Relaxed structures from a DFT study of the reaction In(CH3)3(g) → In(CH3)2* + CH3* (dissociative adsorption) at the two atoms of one dimer (bare Si and bare Si) on otherwise Cl-covered Si(001)-2×1

They can include metastable forms, forms that only their symmetry keeps from distorting, and reference structures, such as a clean host or a free molecule. Many lattices were held, and may come from another functional. Learned potentials proposed many of the starting structures, and made any amorphous part.

A slab (3 C, 14 Cl, 41 H, 1 In and 112 Si atoms), relaxed in r2SCAN+rVV10 with the first 64 atoms held:
171
Lattice="15.3748 0 0 0 15.3748 0 0 0 27.5" pbc="T T F"
H 1.922 0.789 6
H 5.766 0.789 6
H 9.609 0.789 6
H 13.453 0.789 6
H 1.922 3.055 6
H 5.766 3.055 6
H 9.609 3.055 6
H 13.453 3.055 6
H 1.922 4.633 6
H 5.766 4.633 6
H 9.609 4.633 6
H 13.453 4.633 6
H 1.922 6.899 6
H 5.766 6.899 6
H 9.609 6.899 6
H 13.453 6.899 6
H 1.922 8.476 6
H 5.766 8.476 6
H 9.609 8.476 6
H 13.453 8.476 6
H 1.922 10.742 6
H 5.766 10.742 6
H 9.609 10.742 6
H 13.453 10.742 6
H 1.922 12.32 6
H 5.766 12.32 6
H 9.609 12.32 6
H 13.453 12.32 6
H 1.922 14.586 6
H 5.766 14.586 6
H 9.609 14.586 6
H 13.453 14.586 6
Si 1.922 1.922 6.968
Si 5.766 1.922 6.968
Si 9.609 1.922 6.968
Si 13.453 1.922 6.968
Si 1.922 5.766 6.968
Si 5.766 5.766 6.968
Si 9.609 5.766 6.968
Si 13.453 5.766 6.968
Si 1.922 9.609 6.968
Si 5.766 9.609 6.968
Si 9.609 9.609 6.968
Si 13.453 9.609 6.968
Si 1.922 13.453 6.968
Si 5.766 13.453 6.968
Si 9.609 13.453 6.968
Si 13.453 13.453 6.968
Si 0 1.922 8.327
Si 3.844 1.922 8.327
Si 7.687 1.922 8.327
Si 11.531 1.922 8.327
Si 0 5.766 8.327
Si 3.844 5.766 8.327
Si 7.687 5.766 8.327
Si 11.531 5.766 8.327
Si 0 9.609 8.327
Si 3.844 9.609 8.327
Si 7.687 9.609 8.327
Si 11.531 9.609 8.327
Si 0 13.453 8.327
Si 3.844 13.453 8.327
Si 7.687 13.453 8.327
Si 11.531 13.453 8.327
Si 3.874 0 9.682
Si 7.659 0 9.683
Si 11.561 0 9.682
Si 15.344 0 9.682
Si 3.875 3.844 9.683
Si 7.658 3.843 9.682
Si 11.56 3.842 9.682
Si 15.34 3.845 9.685
Si 3.877 7.688 9.682
Si 7.66 7.688 9.683
Si 11.56 7.688 9.682
Si 15.342 7.687 9.683
Si 3.879 11.531 9.682
Si 7.659 11.531 9.683
Si 11.559 11.532 9.683
Si 15.34 11.53 9.685
Si 1.922 0.001 10.96
Si 9.61 -0.001 10.964
Si 1.921 3.844 10.959
Si 9.61 3.845 10.96
Si 1.923 7.687 10.957
Si 9.611 7.688 10.962
Si 1.924 11.533 10.955
Si 9.61 11.526 10.965
Si 5.766 -0.001 11.114
Si 13.452 0.001 11.116
Si 5.768 3.847 11.116
Si 13.447 3.848 11.121
Si 5.768 7.689 11.116
Si 13.451 7.686 11.117
Si 5.77 11.528 11.118
Si 13.445 11.526 11.121
Si 1.921 1.923 12.282
Si 9.609 1.923 12.281
Si 1.922 5.766 12.28
Si 9.62 5.764 12.278
Si 1.928 9.612 12.272
Si 9.614 9.606 12.287
Si 1.923 13.453 12.28
Si 9.611 13.45 12.283
Si 5.765 1.922 12.508
Si 13.451 1.922 12.512
Si 5.78 5.77 12.514
Si 13.431 5.769 12.523
Si 5.784 9.607 12.519
Si 13.431 9.602 12.52
Si 5.769 13.451 12.512
Si 13.453 13.453 12.511
Si 0.089 9.619 13.738
Si 0.092 1.923 13.762
Si 3.752 1.923 13.76
Si 7.777 1.918 13.759
Si 11.438 1.921 13.765
Si 0.084 5.766 13.752
Si 3.757 5.765 13.757
Si 7.801 5.797 13.756
Si 11.419 5.808 13.786
Si 3.759 9.612 13.755
Si 7.801 9.578 13.775
Si 11.419 9.554 13.786
Si 7.783 13.45 13.766
Si 11.441 13.449 13.763
Si 0.094 13.455 13.76
Si 3.753 13.454 13.759
Si 8.39 3.855 14.94
Si 10.804 3.855 14.947
Si 0.711 7.699 14.939
Si 0.715 0.002 14.974
Si 3.134 0.001 14.97
Si 8.401 0 14.974
Si 0.712 3.849 14.967
Si 3.13 3.846 14.97
Si 3.124 7.689 14.956
Si 8.412 7.68 15.045
Si 0.714 11.53 14.964
Si 3.131 11.531 14.967
Si 8.408 11.519 14.96
Si 10.831 11.51 14.951
Si 10.819 15.372 14.972
Si 10.839 7.678 15.117
H 6.564 7.532 16.691
C 7.649 7.649 16.763
Cl 0.018 -0.001 16.911
Cl 3.847 -0.001 16.901
Cl 7.706 0.006 16.913
Cl 11.525 0.001 16.907
Cl 3.827 3.847 16.908
Cl 0.009 3.855 16.906
Cl 7.696 3.867 16.89
Cl 11.44 3.878 16.918
Cl 0.006 7.746 16.88
Cl 3.775 7.686 16.917
Cl 0.015 11.527 16.904
Cl 3.834 11.529 16.903
Cl 7.708 11.527 16.908
Cl 11.574 11.482 16.886
H 8.038 6.805 17.34
H 7.861 8.575 17.3
In 11.459 7.705 17.681
H 13.468 5.82 17.995
H 9.62 9.68 18.36
C 12.897 6.442 18.68
C 10.186 8.943 18.926
H 13.575 7.068 19.263
H 12.334 5.806 19.37
H 9.495 8.291 19.468
H 10.815 9.458 19.655

A slab (3 C, 14 Cl, 41 H, 1 In and 112 Si atoms), relaxed in r2SCAN+rVV10 with the first 64 atoms held:
171
Lattice="15.3748 0 0 0 15.3748 0 0 0 27.5" pbc="T T F"
H 1.922 0.789 6
H 5.766 0.789 6
H 9.609 0.789 6
H 13.453 0.789 6
H 1.922 3.055 6
H 5.766 3.055 6
H 9.609 3.055 6
H 13.453 3.055 6
H 1.922 4.633 6
H 5.766 4.633 6
H 9.609 4.633 6
H 13.453 4.633 6
H 1.922 6.899 6
H 5.766 6.899 6
H 9.609 6.899 6
H 13.453 6.899 6
H 1.922 8.476 6
H 5.766 8.476 6
H 9.609 8.476 6
H 13.453 8.476 6
H 1.922 10.742 6
H 5.766 10.742 6
H 9.609 10.742 6
H 13.453 10.742 6
H 1.922 12.32 6
H 5.766 12.32 6
H 9.609 12.32 6
H 13.453 12.32 6
H 1.922 14.586 6
H 5.766 14.586 6
H 9.609 14.586 6
H 13.453 14.586 6
Si 1.922 1.922 6.968
Si 5.766 1.922 6.968
Si 9.609 1.922 6.968
Si 13.453 1.922 6.968
Si 1.922 5.766 6.968
Si 5.766 5.766 6.968
Si 9.609 5.766 6.968
Si 13.453 5.766 6.968
Si 1.922 9.609 6.968
Si 5.766 9.609 6.968
Si 9.609 9.609 6.968
Si 13.453 9.609 6.968
Si 1.922 13.453 6.968
Si 5.766 13.453 6.968
Si 9.609 13.453 6.968
Si 13.453 13.453 6.968
Si 0 1.922 8.327
Si 3.844 1.922 8.327
Si 7.687 1.922 8.327
Si 11.531 1.922 8.327
Si 0 5.766 8.327
Si 3.844 5.766 8.327
Si 7.687 5.766 8.327
Si 11.531 5.766 8.327
Si 0 9.609 8.327
Si 3.844 9.609 8.327
Si 7.687 9.609 8.327
Si 11.531 9.609 8.327
Si 0 13.453 8.327
Si 3.844 13.453 8.327
Si 7.687 13.453 8.327
Si 11.531 13.453 8.327
Si 3.873 0 9.682
Si 7.655 0 9.683
Si 11.558 0 9.683
Si 15.343 0 9.683
Si 3.878 3.845 9.685
Si 7.659 3.843 9.682
Si 11.559 3.843 9.683
Si 15.34 3.843 9.682
Si 3.876 7.688 9.683
Si 7.658 7.687 9.682
Si 11.558 7.688 9.682
Si 15.341 7.687 9.682
Si 3.877 11.53 9.686
Si 7.657 11.533 9.682
Si 11.558 11.532 9.682
Si 15.342 11.531 9.684
Si 9.606 0.001 10.963
Si 1.92 3.84 10.955
Si 9.608 3.849 10.964
Si 1.921 7.687 10.957
Si 9.608 7.689 10.962
Si 1.921 11.53 10.96
Si 9.606 11.53 10.961
Si 1.921 15.373 10.961
Si 5.764 -0.001 11.116
Si 13.45 0.001 11.114
Si 5.772 3.848 11.121
Si 13.448 3.847 11.118
Si 5.767 7.689 11.117
Si 13.45 7.686 11.115
Si 5.77 11.527 11.122
Si 13.449 11.528 11.116
Si 1.919 1.921 12.281
Si 9.605 1.925 12.282
Si 1.917 5.761 12.272
Si 9.605 5.77 12.285
Si 1.921 9.607 12.28
Si 9.597 9.611 12.279
Si 1.92 13.451 12.283
Si 9.603 13.453 12.281
Si 5.762 1.922 12.511
Si 13.445 1.923 12.512
Si 5.786 5.773 12.519
Si 13.433 5.768 12.517
Si 5.785 9.605 12.524
Si 13.436 9.606 12.513
Si 5.763 13.452 12.514
Si 13.448 13.454 12.508
Si 3.754 5.754 13.74
Si 0.087 1.922 13.758
Si 3.747 1.918 13.763
Si 7.774 1.927 13.762
Si 11.431 1.926 13.766
Si 0.084 5.763 13.752
Si 7.799 5.821 13.783
Si 11.417 5.799 13.775
Si 0.084 9.609 13.754
Si 3.757 9.608 13.754
Si 7.798 9.564 13.788
Si 11.416 9.581 13.757
Si 0.088 13.452 13.759
Si 3.748 13.45 13.765
Si 7.776 13.453 13.768
Si 11.436 13.459 13.758
Si 8.384 3.867 14.948
Si 3.129 7.674 14.938
Si 8.409 11.517 14.949
Si 10.824 11.523 14.941
Si 0.704 0 14.97
Si 8.393 0.004 14.973
Si 10.812 0.003 14.974
Si 0.706 3.845 14.967
Si 3.124 3.844 14.967
Si 10.805 3.858 14.959
Si 0.717 7.685 14.955
Si 10.804 7.697 15.045
Si 0.707 11.528 14.967
Si 3.125 11.524 14.97
Si 3.122 15.372 14.975
Si 8.378 7.694 15.119
H 12.656 7.855 16.682
C 11.572 7.732 16.759
Cl 7.682 0.011 16.907
Cl 11.51 0.001 16.912
Cl 15.363 0.007 16.9
Cl 3.815 3.845 16.909
Cl 0.005 3.85 16.904
Cl 7.642 3.905 16.885
Cl 11.497 3.853 16.909
Cl 3.828 7.626 16.88
Cl 0.069 7.686 16.917
Cl 3.827 11.519 16.909
Cl 7.772 11.489 16.919
Cl 11.522 11.518 16.889
Cl 15.371 11.527 16.901
Cl 3.817 15.373 16.913
H 11.369 6.804 17.297
H 11.182 8.573 17.339
In 7.779 7.66 17.69
H 5.74 9.514 17.986
H 9.615 5.69 18.391
C 6.318 8.906 18.677
C 9.085 6.465 18.943
H 5.648 8.278 19.268
H 9.809 7.128 19.425
H 6.874 9.556 19.359
H 8.476 5.997 19.72

A slab (3 C, 14 Cl, 41 H, 1 In and 112 Si atoms), relaxed in r2SCAN+rVV10 with the first 64 atoms held:
171
Lattice="15.3748 0 0 0 15.3748 0 0 0 27.5" pbc="T T F"
H 1.922 0.789 6
H 5.766 0.789 6
H 9.609 0.789 6
H 13.453 0.789 6
H 1.922 3.055 6
H 5.766 3.055 6
H 9.609 3.055 6
H 13.453 3.055 6
H 1.922 4.633 6
H 5.766 4.633 6
H 9.609 4.633 6
H 13.453 4.633 6
H 1.922 6.899 6
H 5.766 6.899 6
H 9.609 6.899 6
H 13.453 6.899 6
H 1.922 8.476 6
H 5.766 8.476 6
H 9.609 8.476 6
H 13.453 8.476 6
H 1.922 10.742 6
H 5.766 10.742 6
H 9.609 10.742 6
H 13.453 10.742 6
H 1.922 12.32 6
H 5.766 12.32 6
H 9.609 12.32 6
H 13.453 12.32 6
H 1.922 14.586 6
H 5.766 14.586 6
H 9.609 14.586 6
H 13.453 14.586 6
Si 1.922 1.922 6.968
Si 5.766 1.922 6.968
Si 9.609 1.922 6.968
Si 13.453 1.922 6.968
Si 1.922 5.766 6.968
Si 5.766 5.766 6.968
Si 9.609 5.766 6.968
Si 13.453 5.766 6.968
Si 1.922 9.609 6.968
Si 5.766 9.609 6.968
Si 9.609 9.609 6.968
Si 13.453 9.609 6.968
Si 1.922 13.453 6.968
Si 5.766 13.453 6.968
Si 9.609 13.453 6.968
Si 13.453 13.453 6.968
Si 0 1.922 8.327
Si 3.844 1.922 8.327
Si 7.687 1.922 8.327
Si 11.531 1.922 8.327
Si 0 5.766 8.327
Si 3.844 5.766 8.327
Si 7.687 5.766 8.327
Si 11.531 5.766 8.327
Si 0 9.609 8.327
Si 3.844 9.609 8.327
Si 7.687 9.609 8.327
Si 11.531 9.609 8.327
Si 0 13.453 8.327
Si 3.844 13.453 8.327
Si 7.687 13.453 8.327
Si 11.531 13.453 8.327
Si 3.873 -0.001 9.682
Si 7.656 0 9.683
Si 11.558 0 9.683
Si 15.342 0 9.683
Si 3.878 3.845 9.685
Si 7.659 3.843 9.683
Si 11.559 3.843 9.682
Si 15.339 3.843 9.682
Si 3.876 7.688 9.683
Si 7.657 7.687 9.683
Si 11.558 7.688 9.682
Si 15.341 7.687 9.682
Si 3.877 11.53 9.686
Si 7.657 11.533 9.683
Si 11.558 11.532 9.682
Si 15.342 11.531 9.684
Si 9.606 0.001 10.964
Si 1.92 3.839 10.955
Si 9.609 3.848 10.963
Si 1.921 7.686 10.957
Si 9.608 7.689 10.962
Si 1.922 11.529 10.959
Si 9.607 11.53 10.962
Si 1.921 15.372 10.961
Si 5.763 -0.001 11.117
Si 13.449 0.001 11.114
Si 5.771 3.848 11.121
Si 13.447 3.846 11.117
Si 5.766 7.689 11.118
Si 13.449 7.685 11.115
Si 5.77 11.526 11.123
Si 13.448 11.528 11.116
Si 1.919 1.92 12.28
Si 9.606 1.925 12.281
Si 1.916 5.76 12.272
Si 9.606 5.769 12.282
Si 1.921 9.606 12.28
Si 9.598 9.611 12.281
Si 1.92 13.45 12.282
Si 9.605 13.453 12.284
Si 5.761 1.922 12.512
Si 13.444 1.923 12.511
Si 5.785 5.773 12.52
Si 13.432 5.766 12.516
Si 5.784 9.604 12.526
Si 13.436 9.605 12.512
Si 5.762 13.451 12.515
Si 13.448 13.453 12.508
Si 0.082 5.762 13.75
Si 3.752 5.754 13.742
Si 0.086 1.92 13.754
Si 3.745 1.918 13.765
Si 7.774 1.926 13.759
Si 11.43 1.925 13.767
Si 7.801 5.821 13.78
Si 11.417 5.796 13.773
Si 0.083 9.609 13.753
Si 3.756 9.607 13.756
Si 7.798 9.563 13.789
Si 11.418 9.58 13.759
Si 3.746 13.45 13.767
Si 0.087 13.451 13.757
Si 7.775 13.452 13.768
Si 11.436 13.457 13.763
Si 8.382 3.866 14.945
Si 3.125 7.673 14.94
Si 10.823 11.521 14.945
Si 0.699 -0.001 14.968
Si 8.391 0.004 14.972
Si 10.809 0.002 14.977
Si 0.701 3.844 14.963
Si 3.119 3.843 14.969
Si 10.804 3.856 14.959
Si 0.714 7.685 14.954
Si 10.809 7.694 15.044
Si 0.704 11.527 14.968
Si 3.123 11.523 14.971
Si 8.407 11.516 14.952
Si 3.118 15.371 14.978
Si 8.384 7.691 15.116
H 12.668 7.824 16.677
C 11.583 7.72 16.757
Cl 7.675 0.013 16.904
Cl 11.499 0.001 16.918
Cl 15.349 -0.001 16.895
Cl 3.81 3.843 16.912
Cl 11.503 3.849 16.908
Cl 15.357 3.845 16.894
Cl 7.625 3.901 16.877
Cl 3.817 7.622 16.884
Cl 0.066 7.685 16.916
Cl 3.829 11.514 16.909
Cl 7.769 11.488 16.922
Cl 11.514 11.513 16.896
Cl 15.365 11.521 16.9
Cl 3.809 15.369 16.918
H 11.365 6.797 17.297
H 11.208 8.57 17.335
In 7.788 7.626 17.683
H 5.752 9.481 17.986
H 9.607 5.635 18.361
C 6.325 8.864 18.673
C 9.089 6.412 18.922
H 5.65 8.228 19.251
H 9.824 7.067 19.398
H 6.874 9.504 19.369
H 8.484 5.947 19.705
